Relaxed structures: Fm-3m KH(100) on C2221 BaNb2O6(021)

6 cells of KH(100) on 1 of BaNb2O6(021), with [01-1] along [100]; the film is strained by +0.4% and −2.6% in the plane and +0.4% along its normal. The learned potential PET-MAD placed the film on the substrate, for up to three pairs of terminations. DFT then relaxed up to 6 Å on each side of the interface, with the rest of the substrate held and the rest of the film rigid, and the same atoms of each slab alone.

The interface (16 Ba, 42 H, 42 K, 32 Nb and 96 O atoms), relaxed in r2SCAN+rVV10:
228
Lattice="7.7481 0 0 -3.8741 11.9725 0 0 0 53.76" pbc="T T F"
O 5.537 0.828 6.671
O -2.101 6.919 6.884
O 2.097 7.098 6.979
Ba 3.909 8.933 7.115
Ba 3.977 2.82 7.615
O -3.701 11.83 7.861
Nb 6.024 0.117 8.219
O 1.816 10.146 8.274
O -1.725 10.056 8.414
O 3.718 0.358 8.485
Nb -1.945 6.274 8.524
O -0.006 6.034 8.622
Nb 1.875 6.394 8.596
Nb 1.922 0.054 8.8
O 5.492 4.417 8.885
O 3.922 6.634 8.947
O 2.305 4.535 8.989
O 1.598 1.937 9.096
O 6.097 1.84 9.171
O 3.921 9.239 9.846
O -1.617 7.484 10.129
O 1.68 7.598 10.093
Nb -1.954 9.358 10.201
Nb 1.857 9.671 10.213
O 3.867 2.821 10.446
O 2.165 11.517 10.438
Nb 6.012 3.237 10.463
Nb 2.042 3.261 10.482
O 0.015 3.798 10.525
O 0.011 9.773 10.613
O -2.111 11.516 10.563
Ba 3.848 6.767 11.641
O 1.715 2.061 12.024
O 6.068 2.053 12.032
O 2.195 4.577 12.04
O 5.56 4.559 12.001
Ba 3.932 0.357 12.103
Ba 0.003 6.324 12.1
O -2.389 9.375 12.085
O 2.424 9.407 12.093
Ba 0 0.072 12.608
O -0.004 8.934 13.485
O 3.878 2.875 13.608
Nb 2.086 3.34 13.611
Nb 5.936 3.406 13.586
O -0.008 3.86 13.615
O -2.19 7.15 13.621
O 2.186 7.163 13.594
Nb 1.788 9.159 13.892
Nb -2.062 9.168 13.963
O -1.646 11.094 14.2
O 1.646 11.099 14.203
O 3.882 9.411 14.347
O 1.457 1.831 14.684
O 6.247 1.831 14.684
O 0.008 6.224 15.021
O 2.228 4.54 15.167
O 5.52 4.535 15.164
Nb 1.812 6.466 15.405
Nb -2.085 6.476 15.475
O 1.685 8.485 15.747
Nb 2.085 0.322 15.757
Nb 5.936 0.256 15.782
O 3.879 0.787 15.759
O -1.688 8.472 15.773
O 3.866 11.775 15.752
O 3.87 6.7 15.883
Ba 0 3.59 16.76
O -1.685 10.987 17.235
Ba 3.874 3.241 17.346
O -1.457 6.254 17.313
O 1.501 6.254 17.313
Ba 3.874 9.266 17.281
O 1.688 10.97 17.259
O 1.688 1.537 17.368
O 6.064 1.52 17.392
Ba 0 8.918 17.867
O 3.87 5.807 18.744
Nb 2.062 0.279 18.845
Nb 5.96 0.213 18.87
O 3.866 0.733 18.874
O 1.685 4.023 18.88
O 6.06 4.036 18.854
O 3.878 11.72 18.867
Nb 1.812 6.041 19.222
Nb 5.663 6.032 19.151
O -2.228 7.973 19.462
O 2.228 7.968 19.46
O 0.008 6.284 19.606
O -1.502 10.677 19.943
O 1.457 10.677 19.943
O 3.882 3.097 20.28
O 1.646 1.408 20.423
O 6.102 1.413 20.426
Nb 1.788 3.349 20.735
Nb 5.686 3.339 20.664
O 2.186 5.345 21.032
O 5.558 5.358 21.006
O -0.008 8.648 21.012
Nb -1.812 9.101 21.041
Nb 2.085 9.168 21.016
O 3.878 9.633 21.018
O -0.004 3.573 21.142
Ba 3.874 0.463 22.019
Ba -0.029 0.164 22.549
O 2.437 3.079 22.541
O 5.363 3.129 22.543
Ba -0.02 6.2 22.508
O -2.176 7.912 22.604
O 2.198 7.944 22.577
O -1.696 10.432 22.618
O 1.7 10.467 22.582
Ba 3.896 5.739 22.99
O -0.028 2.745 23.996
O 2.103 0.974 24.125
O 0.024 8.706 24.11
Nb 2.029 9.321 24.147
O 5.594 0.981 24.212
Nb -1.754 9.197 24.178
O 3.865 9.678 24.171
Nb 1.744 3.083 24.361
O 1.623 5.015 24.429
Nb 5.635 2.853 24.476
O 6.076 4.881 24.579
O 3.838 3.23 24.793
O -1.609 10.592 25.522
O 1.664 10.666 25.451
O -2.309 7.941 25.597
O 2.243 8.017 25.694
O 3.818 5.829 25.761
Nb 1.976 0.49 25.915
Nb -1.957 6.078 26.05
Nb 1.875 6.181 26.028
O -0.04 6.448 25.999
O 0.171 0.199 26.235
O 1.719 2.497 26.203
Nb 5.662 0.394 26.403
O 5.98 2.349 26.391
O 3.756 0.648 26.78
Ba 3.855 9.608 27.157
O 5.703 5.405 27.722
O 1.9 5.466 27.673
Ba 3.731 3.442 27.845
O 2.19 11.611 27.969
K -0.024 3.454 28.121
H -2.047 9.953 29.129
H 1.96 1.698 29.267
H 5.57 2.035 29.531
K 0.048 11.65 29.468
H 2.804 9.023 29.635
K 1.225 6.911 29.732
K 4.918 7.257 29.891
K 3.839 11.946 29.973
H 3.331 5.036 30.254
H -0.798 5.995 30.72
K 5.568 3.984 31.017
K 2.35 1.8 32.547
H 0.464 11.61 32.538
K 2.498 9.52 32.702
K -1.413 9.639 32.829
H -3.415 11.654 32.753
K 2.43 5.518 32.868
H 4.451 7.603 32.893
H 0.271 3.553 33.025
H 0.641 7.735 33.098
K 6.211 1.52 33.182
H 4.355 3.545 33.219
K -1.23 5.879 33.252
H 2.426 1.642 35.816
H 6.3 1.642 35.816
K 0.489 3.638 35.816
K 4.363 3.638 35.816
H -1.448 5.633 35.816
H 2.426 5.633 35.816
K 0.489 7.628 35.816
K 4.363 7.628 35.816
H -1.448 9.624 35.816
H 2.426 9.624 35.816
K -3.385 11.619 35.816
K 0.489 11.619 35.816
K 2.426 1.642 38.638
K 6.3 1.642 38.638
H 0.489 3.638 38.638
H 4.363 3.638 38.638
K -1.448 5.633 38.638
K 2.426 5.633 38.638
H 0.489 7.628 38.638
H 4.363 7.628 38.638
K -1.448 9.624 38.638
K 2.426 9.624 38.638
H -3.385 11.619 38.638
H 0.489 11.619 38.638
H 2.426 1.642 41.461
H 6.3 1.642 41.461
K 0.489 3.638 41.461
K 4.363 3.638 41.461
H -1.448 5.633 41.461
H 2.426 5.633 41.461
K 0.489 7.628 41.461
K 4.363 7.628 41.461
H -1.448 9.624 41.461
H 2.426 9.624 41.461
K -3.385 11.619 41.461
K 0.489 11.619 41.461
K 2.432 1.648 44.265
K 6.306 1.648 44.265
H 0.491 3.644 44.268
H 4.365 3.644 44.268
K -1.442 5.639 44.265
K 2.432 5.639 44.265
H 0.491 7.635 44.268
H 4.365 7.635 44.268
K -1.442 9.63 44.265
K 2.432 9.63 44.265
H -3.383 11.625 44.268
H 0.491 11.625 44.268
H 2.419 1.643 47.046
H 6.293 1.643 47.046
H -1.455 5.634 47.046
H 2.419 5.634 47.046
H -1.455 9.625 47.046
H 2.419 9.625 47.046
K 0.488 3.639 47.093
K 4.362 3.639 47.093
K 0.488 7.63 47.093
K 4.362 7.63 47.093
K -3.386 11.62 47.093
K 0.488 11.62 47.093

The strained slab of Fm-3m KH(100) alone (42 H and 42 K atoms), relaxed in r2SCAN+rVV10:
84
Lattice="7.7481 0 0 -3.8741 11.9725 0 0 0 30.24" pbc="T T F"
H 2.258 1.643 6.732
H 6.133 1.646 6.726
K 0.334 3.637 6.673
K 4.204 3.638 6.688
H -1.615 5.635 6.73
H 2.26 5.639 6.731
K 0.333 7.638 6.687
K 4.205 7.634 6.658
H -1.615 9.629 6.717
H 2.261 9.627 6.723
K -3.546 11.627 6.678
K 0.327 11.62 6.667
K 2.263 1.644 9.507
K 6.141 1.645 9.506
H 0.322 3.638 9.498
H 4.194 3.637 9.505
K -1.613 5.633 9.498
K 2.267 5.637 9.506
H 0.322 7.632 9.502
H 4.198 7.632 9.497
K -1.611 9.626 9.505
K 2.267 9.627 9.505
H -3.551 11.623 9.5
H 0.322 11.622 9.497
H 2.267 1.643 12.305
H 6.141 1.643 12.305
K 0.33 3.639 12.305
K 4.204 3.639 12.305
H -1.607 5.634 12.305
H 2.267 5.634 12.305
K 0.33 7.629 12.305
K 4.204 7.629 12.305
H -1.607 9.625 12.305
H 2.267 9.625 12.305
K -3.544 11.62 12.305
K 0.33 11.62 12.305
K 2.267 1.643 15.127
K 6.141 1.643 15.127
H 0.33 3.639 15.127
H 4.204 3.639 15.127
K -1.607 5.634 15.127
K 2.267 5.634 15.127
H 0.33 7.629 15.127
H 4.204 7.629 15.127
K -1.607 9.625 15.127
K 2.267 9.625 15.127
H -3.544 11.62 15.127
H 0.33 11.62 15.127
H 2.267 1.643 17.949
H 6.141 1.643 17.949
K 0.33 3.639 17.949
K 4.204 3.639 17.949
H -1.607 5.634 17.949
H 2.267 5.634 17.949
K 0.33 7.629 17.949
K 4.204 7.629 17.949
H -1.607 9.625 17.949
H 2.267 9.625 17.949
K -3.544 11.62 17.949
K 0.33 11.62 17.949
K 2.273 1.649 20.754
K 6.147 1.649 20.754
H 0.332 3.644 20.757
H 4.206 3.644 20.757
K -1.601 5.639 20.754
K 2.273 5.639 20.754
H 0.332 7.635 20.757
H 4.206 7.635 20.757
K -1.601 9.63 20.754
K 2.273 9.63 20.754
H -3.542 11.626 20.757
H 0.332 11.626 20.757
H 2.26 1.644 23.535
H 6.134 1.644 23.535
H -1.614 5.635 23.535
H 2.26 5.635 23.535
H -1.614 9.626 23.535
H 2.26 9.626 23.535
K 0.329 3.64 23.582
K 4.203 3.64 23.582
K 0.329 7.63 23.582
K 4.203 7.63 23.582
K -3.545 11.621 23.582
K 0.329 11.621 23.582
